Relaxed structures from a DFT study of AlClI adsorbed on Al-terminated Al3Ti(110)

They can include metastable forms and reference structures, such as a clean host or a free molecule. Learned potentials proposed many of the starting structures, and made any amorphous part.

A slab (Al67ClITi18), relaxed in rev-vdW-DF2 with the first 48 atoms held:
87
Lattice="10.842 0 0 -2.7105 12.9145 0 0 0 25" pbc="T T F"
Al 1.355 2.152 6
Al 4.066 2.152 6
Al 6.776 2.152 6
Al 9.487 2.152 6
Al -1.355 6.457 6
Al 1.355 6.457 6
Al 4.066 6.457 6
Al 6.776 6.457 6
Al -1.355 10.762 6
Al 1.355 10.762 6
Al 4.066 10.762 6
Al 6.776 10.762 6
Al 0 0 7.355
Ti 2.711 0 7.355
Al 5.421 0 7.355
Ti 8.132 0 7.355
Ti 0 4.305 7.355
Al 2.71 4.305 7.355
Ti 5.421 4.305 7.355
Al 8.132 4.305 7.355
Al 0 8.61 7.355
Ti 2.711 8.61 7.355
Al 5.421 8.61 7.355
Ti 8.131 8.61 7.355
Al 1.355 2.152 8.71
Al 4.066 2.152 8.71
Al 6.776 2.152 8.71
Al 9.487 2.152 8.71
Al -1.355 6.457 8.71
Al 1.355 6.457 8.71
Al 4.066 6.457 8.71
Al 6.776 6.457 8.71
Al -1.355 10.762 8.71
Al 1.355 10.762 8.71
Al 4.066 10.762 8.71
Al 6.776 10.762 8.71
Ti 0 0 10.066
Al 2.711 0 10.066
Ti 5.421 0 10.066
Al 8.132 0 10.066
Al 0 4.305 10.066
Ti 2.71 4.305 10.066
Al 5.421 4.305 10.066
Ti 8.132 4.305 10.066
Ti 0 8.61 10.066
Al 2.711 8.61 10.066
Ti 5.421 8.61 10.066
Al 8.131 8.61 10.066
Al 9.488 2.149 11.397
Al 1.352 2.152 11.409
Al 4.063 2.155 11.393
Al 6.777 2.159 11.403
Al -1.354 6.457 11.408
Al 1.355 6.457 11.408
Al 4.064 6.458 11.409
Al 6.776 6.457 11.413
Al -1.351 10.76 11.393
Al 1.359 10.763 11.409
Al 4.065 10.766 11.4
Al 6.776 10.754 11.398
Ti 2.711 0 12.779
Ti 8.133 0 12.781
Ti -0.005 4.302 12.783
Ti 5.409 4.304 12.784
Ti 2.714 8.613 12.784
Ti 8.143 8.609 12.779
Al 5.408 0.04 12.924
Al -2.695 12.879 12.924
Al 2.699 4.316 12.962
Al 8.121 4.29 12.993
Al 0.01 8.601 12.964
Al 5.431 8.622 12.99
Al 4.025 2.164 14.037
Al 9.516 2.159 14.021
Al -1.32 10.755 14.04
Al 4.039 10.753 14.03
Al 1.349 2.142 14.062
Al 6.709 2.203 14.121
Al 1.355 6.457 14.065
Al 4.072 6.455 14.062
Al 6.776 6.457 14.068
Al 9.48 6.46 14.061
Al 6.835 10.717 14.105
Al 1.361 10.774 14.062
Al 8.098 0.024 15.358
Cl 6.855 1.447 16.599
I 6.705 11.428 17.059

A slab (Al67ClITi18), relaxed in rev-vdW-DF2 with the first 48 atoms held:
87
Lattice="10.842 0 0 -2.7105 12.9145 0 0 0 25" pbc="T T F"
Al 1.355 2.152 6
Al 4.066 2.152 6
Al 6.776 2.152 6
Al 9.487 2.152 6
Al -1.355 6.457 6
Al 1.355 6.457 6
Al 4.066 6.457 6
Al 6.776 6.457 6
Al -1.355 10.762 6
Al 1.355 10.762 6
Al 4.066 10.762 6
Al 6.776 10.762 6
Al 0 0 7.355
Ti 2.711 0 7.355
Al 5.421 0 7.355
Ti 8.132 0 7.355
Ti 0 4.305 7.355
Al 2.71 4.305 7.355
Ti 5.421 4.305 7.355
Al 8.132 4.305 7.355
Al 0 8.61 7.355
Ti 2.711 8.61 7.355
Al 5.421 8.61 7.355
Ti 8.131 8.61 7.355
Al 1.355 2.152 8.71
Al 4.066 2.152 8.71
Al 6.776 2.152 8.71
Al 9.487 2.152 8.71
Al -1.355 6.457 8.71
Al 1.355 6.457 8.71
Al 4.066 6.457 8.71
Al 6.776 6.457 8.71
Al -1.355 10.762 8.71
Al 1.355 10.762 8.71
Al 4.066 10.762 8.71
Al 6.776 10.762 8.71
Ti 0 0 10.066
Al 2.711 0 10.066
Ti 5.421 0 10.066
Al 8.132 0 10.066
Al 0 4.305 10.066
Ti 2.71 4.305 10.066
Al 5.421 4.305 10.066
Ti 8.132 4.305 10.066
Ti 0 8.61 10.066
Al 2.711 8.61 10.066
Ti 5.421 8.61 10.066
Al 8.131 8.61 10.066
Al 6.775 2.148 11.394
Al 1.358 2.156 11.394
Al 4.069 2.153 11.406
Al 9.486 2.16 11.405
Al 1.355 6.457 11.411
Al 4.067 6.46 11.408
Al 6.777 6.457 11.408
Al 9.486 6.455 11.409
Al -1.359 10.762 11.407
Al 1.352 10.759 11.395
Al 4.066 10.754 11.4
Al 6.777 10.768 11.397
Ti 2.71 0 12.778
Ti 8.13 0 12.783
Ti 0.012 4.302 12.782
Ti 5.427 4.303 12.784
Ti 2.698 8.611 12.778
Ti 8.126 8.612 12.785
Al 0.013 0.043 12.923
Al 2.695 12.876 12.924
Al 2.723 4.319 12.963
Al 8.142 4.287 12.989
Al -0.012 8.598 12.966
Al 5.41 8.625 12.987
Al 1.396 2.167 14.039
Al 6.748 2.157 14.018
Al 1.319 10.753 14.042
Al 6.8 10.755 14.027
Al 4.072 2.142 14.059
Al 9.556 2.205 14.122
Al 1.355 6.457 14.065
Al 4.066 6.464 14.064
Al 6.776 6.458 14.06
Al 9.486 6.451 14.065
Al 4.004 10.714 14.108
Al -1.361 10.775 14.06
Al 8.163 0.024 15.362
Cl 9.404 1.442 16.607
I 4.143 11.42 17.06
